Relaxed structures: Na2AgP

In Na2AgP, one Na atom in 16 was replaced by K or Hg. All runs used one cell of 32 atoms, in which the atoms and the lattice relaxed.

Na2AgP (Cmcm), relaxed in r2SCAN+D3(BJ):
{"group": "Cmcm", "cell": {"a": 8.493, "b": 7.093, "c": 5.511}, "sites": [["Ag", "4a", 0, 0, 0], ["Na", "8g", 0.1754, 0.3585, 0.25], ["P", "4c", 0, 0.2825, 0.75]]}

K substituting for Na in Na2AgP (Cmcm), 1 in 16, relaxed in r2SCAN:
32
Lattice="-0.0464 7.1976 5.5939 0.0464 -7.1976 5.5939 8.7138 -0.0578 5.5939" pbc="T T T"
Na 1.552 -2.61 4.246
P 4.355 -1.613 4.218
Na 2.808 0.994 4.181
Ag 4.338 -3.6 5.602
Ag 8.686 -0.065 5.591
Ag 0.096 -0.034 5.594
Ag 4.305 3.569 5.578
Na 1.557 -4.634 6.992
P 0.188 -2.047 6.992
Na 5.891 -1.052 6.992
Na 2.899 -1.033 6.992
P 4.358 1.589 6.992
Na 7.2 2.55 6.992
Na 1.504 2.578 6.992
Na 2.737 6.164 6.992
Ag 4.338 -3.6 8.383
Ag 8.686 -0.065 8.394
Ag 0.096 -0.034 8.391
Ag 4.305 3.569 8.406
Na 7.205 -2.653 9.724
Na 1.552 -2.61 9.739
Na 5.854 1.009 9.733
Na 5.9 -6.189 9.846
P 8.725 -5.276 9.764
P 4.355 -1.613 9.767
Na 2.808 0.994 9.804
P 8.678 1.922 9.815
Na 7.158 4.545 9.855
K 5.919 -1.018 12.586
P 4.275 1.616 12.586
Na 7.147 2.531 12.586
P 8.658 5.132 12.586

K substituting for Na in Na2AgP (Cmcm), 1 in 16, relaxed in PBEsol:
32
Lattice="-0.038 7.1078 5.5788 0.038 -7.1078 5.5788 8.7205 -0.0469 5.5788" pbc="T T T"
Na 1.556 -2.568 4.23
P 4.359 -1.591 4.196
Na 2.807 0.987 4.168
Ag 4.341 -3.55 5.586
Ag 8.696 -0.053 5.576
Ag 0.089 -0.026 5.578
Ag 4.31 3.522 5.564
Na 1.562 -4.576 6.973
P 0.173 -2.012 6.973
Na 2.887 -1.023 6.973
Na 5.9 -1.039 6.973
P 4.362 1.566 6.973
Na 1.517 2.542 6.973
Na 7.201 2.521 6.973
Na 2.739 6.082 6.973
Ag 4.341 -3.55 8.361
Ag 8.696 -0.053 8.371
Ag 0.089 -0.026 8.369
Ag 4.31 3.522 8.383
P 8.729 -5.195 9.743
Na 1.556 -2.568 9.717
Na 7.201 -2.603 9.704
Na 5.87 1.008 9.708
Na 5.908 -6.1 9.818
P 4.359 -1.591 9.751
Na 2.807 0.987 9.779
P 8.691 1.912 9.783
Na 7.163 4.504 9.821
K 5.922 -1.005 12.552
P 4.288 1.598 12.552
Na 7.152 2.503 12.552
P 8.67 5.078 12.552

K substituting for Na in Na2AgP (Cmcm), 1 in 16, relaxed in r2SCAN+D3(BJ):
32
Lattice="-0.0459 7.1357 5.5366 0.0459 -7.1357 5.5366 8.5889 -0.0575 5.5366" pbc="T T T"
Na 2.77 0.989 4.138
Na 1.527 -2.586 4.195
P 4.292 -1.578 4.176
Ag 4.276 -3.568 5.545
Ag 8.562 -0.064 5.534
Ag 0.098 -0.034 5.536
Ag 4.24 3.539 5.521
Na 1.53 -4.603 6.921
P 0.186 -2.05 6.921
Na 2.859 -1.026 6.921
Na 5.807 -1.042 6.921
P 4.293 1.557 6.921
Na 7.094 2.525 6.921
Na 1.481 2.554 6.921
Na 2.703 6.109 6.921
Ag 4.276 -3.568 8.297
Ag 8.562 -0.064 8.308
Ag 0.098 -0.034 8.306
Ag 4.24 3.539 8.321
Na 1.527 -2.586 9.647
Na 7.101 -2.628 9.63
Na 5.77 1.004 9.64
Na 5.816 -6.132 9.738
P 8.601 -5.211 9.664
P 4.292 -1.578 9.665
Na 2.77 0.989 9.703
P 8.555 1.925 9.714
Na 7.055 4.507 9.748
K 5.838 -1.013 12.457
P 4.213 1.584 12.457
Na 7.044 2.505 12.457
P 8.536 5.068 12.457

Hg substituting for Na in Na2AgP (Cmcm), 1 in 16, relaxed in r2SCAN:
32
Lattice="0.0082 7.1025 5.602 -0.0082 -7.1025 5.602 8.6204 0.0106 5.602" pbc="T T T"
Ag 0.001 0.008 2.801
Na 1.498 -2.548 4.188
Na 2.8 1.034 4.245
P 4.259 -1.557 4.318
Ag -0.007 -7.095 5.602
Ag 0.015 0.021 5.601
Na 1.514 -4.579 7.002
P 0.015 -1.978 7.002
Na 2.819 -0.983 7.002
Na 5.818 -0.976 7.002
P 4.311 1.622 7.002
Na 1.527 2.578 7.002
Na 7.085 2.567 7.002
P 0.015 5.122 7.002
Na 2.855 6.094 7.002
Ag 4.307 -3.6 8.39
Ag 0.015 0.021 8.404
Ag 4.341 3.619 8.413
Na 5.817 -6.146 9.73
P 4.259 -1.557 9.687
P 8.604 -5.088 9.809
Na 1.498 -2.548 9.817
Na 7.068 -2.516 9.818
Na 2.8 1.034 9.76
P 8.613 2.014 9.798
Na 7.076 4.586 9.789
Na 5.825 0.956 9.877
Ag 4.332 -3.484 11.194
Ag 4.315 3.503 11.217
Hg 5.857 -1.122 12.604
P 4.316 1.492 12.604
Na 7.108 2.552 12.604

Hg substituting for Na in Na2AgP (Cmcm), 1 in 16, relaxed in PBEsol:
32
Lattice="0.0273 7.0019 5.584 -0.0273 -7.0019 5.584 8.6134 0.0337 5.584" pbc="T T T"
Ag 0.007 0.008 2.791
P -0.015 -5.016 4.204
Na 1.505 -2.499 4.166
Na 2.805 1.033 4.229
P 0.013 1.986 4.172
P 4.264 -1.524 4.299
Ag -0.021 -6.994 5.585
Ag 0 0.033 5.58
Na 1.509 -4.507 6.98
Na 2.786 -0.976 6.98
Na 5.809 -0.966 6.98
P 4.314 1.6 6.98
Na 1.546 2.535 6.98
Na 7.076 2.537 6.98
P 0.027 5.044 6.98
Na 2.842 6.005 6.98
Ag 4.303 -3.55 8.363
Ag 0 0.033 8.38
Ag 4.362 3.581 8.381
Na 5.81 -6.033 9.718
P 4.264 -1.524 9.66
Na 2.805 1.033 9.731
Na 1.505 -2.499 9.794
Na 7.054 -2.454 9.789
Na 5.837 0.969 9.826
Na 7.082 4.548 9.755
Ag 4.335 -3.421 11.163
Ag 4.33 3.452 11.181
P 8.529 -1.898 12.564
Hg 5.822 -1.082 12.564
P 4.339 1.451 12.564
Na 7.106 2.531 12.564

Hg substituting for Na in Na2AgP (Cmcm), 1 in 16, relaxed in r2SCAN+D3(BJ):
32
Lattice="0.0164 7.0381 5.5434 -0.0164 -7.0381 5.5434 8.4929 0.0206 5.5434" pbc="T T T"
Ag 0.001 0.005 2.772
Na 1.476 -2.521 4.148
Na 2.763 1.032 4.198
P 4.2 -1.518 4.277
Ag -0.016 -7.033 5.544
Ag 0.011 0.02 5.542
Na 1.487 -4.542 6.929
P 0.007 -1.98 6.929
Na 2.771 -0.971 6.929
Na 5.727 -0.971 6.929
P 4.253 1.593 6.929
Na 1.508 2.548 6.929
Na 6.989 2.553 6.929
P 0.017 5.052 6.929
Na 2.799 6.032 6.929
Ag 4.237 -3.567 8.303
Ag 0.011 0.02 8.317
Ag 4.288 3.594 8.324
P 4.2 -1.518 9.582
Na 5.723 -6.07 9.653
P 8.473 -5.013 9.709
Na 1.476 -2.521 9.71
Na 6.966 -2.48 9.709
Na 2.763 1.032 9.66
Na 5.739 0.969 9.749
P 8.489 2.026 9.693
Na 6.983 4.558 9.693
Ag 4.272 -3.444 11.078
Ag 4.254 3.471 11.099
Hg 5.76 -1.092 12.473
P 4.255 1.454 12.473
Na 7.004 2.531 12.473
